Relaxed point defects in Nb2C (Pnma)

Each is one defect in a periodic cell, named by the atoms that it adds and removes. Nearby atoms may have rearranged, and its site needn't be the most stable one. Unless it was free, the lattice is the bulk crystal's, which may come from another functional.

Si in place of one C atom (C23Nb48Si), relaxed in r2SCAN:
72
Lattice="0 0 -9.952 0 9.2793 4.976 10.9731 0 0" pbc="T T T"
Nb 0.53 0.773 -8.725
Nb 6.121 0.773 -8.741
Nb 8.768 2.33 -8.619
Si 4.021 0.773 -7.568
C 4.136 3.937 -7.498
C 6.869 2.333 -7.413
Nb 2.227 3.863 -6.307
Nb 2.087 0.773 -6.191
Nb 10.448 2.327 -6.194
Nb 5.037 2.443 -6.175
Nb 10.465 5.412 -6.201
Nb 4.982 5.467 -6.229
Nb 7.715 0.773 -6.138
Nb 7.738 3.882 -6.143
Nb 7.722 6.97 -6.134
C 1.338 2.35 -4.985
C 1.365 5.4 -5.039
C 1.34 8.505 -5.046
C 9.595 0.773 -4.923
C 9.605 3.87 -4.921
C 9.611 6.956 -4.926
Nb 3.244 8.282 -3.937
Nb 3.24 2.31 -3.797
Nb 3.256 5.354 -3.819
Nb 0.501 6.944 -3.754
Nb 0.473 0.773 -3.723
Nb 5.994 0.773 -3.715
Nb 8.736 2.322 -3.656
Nb 0.489 3.872 -3.749
Nb 6.001 3.861 -3.71
Nb 8.744 5.411 -3.652
Nb 6.007 6.942 -3.698
Nb 8.768 8.495 -3.643
C 4.123 0.773 -2.544
C 4.128 3.838 -2.538
C 4.136 6.889 -2.522
C 6.862 2.315 -2.442
C 6.861 5.396 -2.428
C 6.869 8.493 -2.437
Nb 2.229 0.773 -1.329
Nb 4.994 2.31 -1.285
Nb 2.215 3.869 -1.337
Nb 4.982 5.359 -1.253
Nb 2.227 6.963 -1.331
Nb 7.734 0.773 -1.177
Nb 10.465 2.325 -1.223
Nb 7.722 3.856 -1.158
Nb 10.465 5.414 -1.225
Nb 7.738 6.943 -1.167
Nb 5.037 8.383 -1.199
Nb 10.448 8.499 -1.218
C 1.34 2.321 -0.07
C 1.365 5.426 -0.063
C 1.338 8.476 -0.009
C 9.626 0.773 0.069
C 9.611 3.87 0.05
C 9.605 6.955 0.055
Nb 3.244 2.544 1.039
Nb 0.501 3.882 1.222
Nb 3.256 5.472 1.157
Nb 0.489 6.954 1.227
Nb 3.24 8.515 1.179
Nb 6.007 3.884 1.278
Nb 8.744 5.414 1.324
Nb 6.001 6.965 1.266
Nb 8.736 8.504 1.32
C 4.128 6.988 2.438
C 6.861 5.429 2.548
C 6.862 8.511 2.534
Nb 2.215 6.957 3.639
Nb 4.994 8.516 3.691
Nb 10.465 8.5 3.753
